Relaxed point defects in HgCdTe2K4 (R-3m)

Each is one defect in a periodic cell, named by the atoms that it adds and removes. Nearby atoms may have rearranged, and its site needn't be the most stable one. Unless it was free, the lattice is the bulk crystal's, which may come from another functional.

One Te vacancy (Cd8Hg8K32Te15), relaxed in r2SCAN+rVV10:
63
Lattice="5.8178 10.0767 0 5.8178 -10.0767 0 0 26.8713 -19.0014" pbc="T T T"
K 5.818 20.159 -17.831
K 2.913 25.189 -17.831
K 8.722 25.189 -17.831
K 5.818 30.23 -17.848
Te 5.818 23.512 -16.658
Te 2.904 18.477 -16.622
Te 0 23.506 -16.622
Te 2.914 28.554 -16.622
K 5.818 16.795 -15.543
K 2.935 21.848 -15.47
K 8.7 21.848 -15.47
K 5.818 26.841 -15.47
Cd 5.818 30.23 -14.309
Cd 2.986 15.159 -14.195
Cd 8.65 15.159 -14.195
Cd 5.818 20.065 -14.195
K 5.818 13.372 -13.064
K 2.854 18.506 -13.064
K 8.782 18.506 -13.064
K 5.818 23.512 -13.083
Te 2.913 21.835 -11.886
Te 8.723 21.835 -11.886
Te 5.818 26.867 -11.886
K 2.845 15.078 -10.653
K 8.791 15.078 -10.653
K 5.818 20.228 -10.653
K 5.818 10.077 -10.646
Hg 5.818 13.532 -9.566
Hg 2.993 18.426 -9.566
Hg 8.643 18.426 -9.566
Hg 5.818 3.359 -9.458
K 5.818 6.752 -8.334
K 2.939 11.739 -8.334
K 8.697 11.739 -8.334
K 5.818 16.795 -8.271
Te 5.818 10.077 -7.093
Te 2.902 15.111 -7.138
Te 8.734 15.111 -7.138
Te 5.818 20.162 -7.138
K 2.908 8.397 -5.97
K 8.728 8.397 -5.97
K 5.818 13.437 -5.97
K 5.818 3.359 -5.948
Cd 5.818 6.726 -4.755
Cd 2.916 11.752 -4.755
Cd 8.72 11.752 -4.755
Cd 5.818 -3.359 -4.714
K 5.818 0.008 -3.549
K 2.916 5.034 -3.549
K 8.72 5.034 -3.549
K 5.818 10.077 -3.541
Te 5.818 3.359 -2.376
Te 2.907 8.396 -2.379
Te 8.729 8.396 -2.379
Te 5.818 13.438 -2.379
K 5.818 -3.359 -1.174
K 2.913 1.682 -1.172
K 8.723 1.682 -1.172
K 5.818 6.713 -1.172
Hg 5.818 -0.001 -0.009
Hg 2.908 5.039 -0.009
Hg 8.727 5.039 -0.009
Hg 5.818 10.077 -0.039
